Relaxed surfaces of Zr2TeI2 (P63/mmc)

Miller indices refer to the conventional cell with roughly a = 3.8 Å, c = 22.4 Å. A slab's termination, or an adsorbate's site, needn't be the most stable one. Unless it was free, the lattice is the bulk crystal's, which may come from another functional.

A (0001) slab (4 I, 2 Te and 4 Zr atoms), relaxed in r2SCAN+rVV10:
10
Lattice="3.8137 0 0 -1.9069 3.3028 0 0 0 33.8949" pbc="T T F"
I 1.907 1.101 7.5
Zr 0 2.202 9.46
Te 1.907 1.101 11.345
Zr 0 2.202 13.229
I 1.907 1.101 15.19
I 0 2.202 18.705
Zr 1.907 1.101 20.666
Te 0 2.202 22.55
Zr 1.907 1.101 24.435
I 0 2.202 26.395
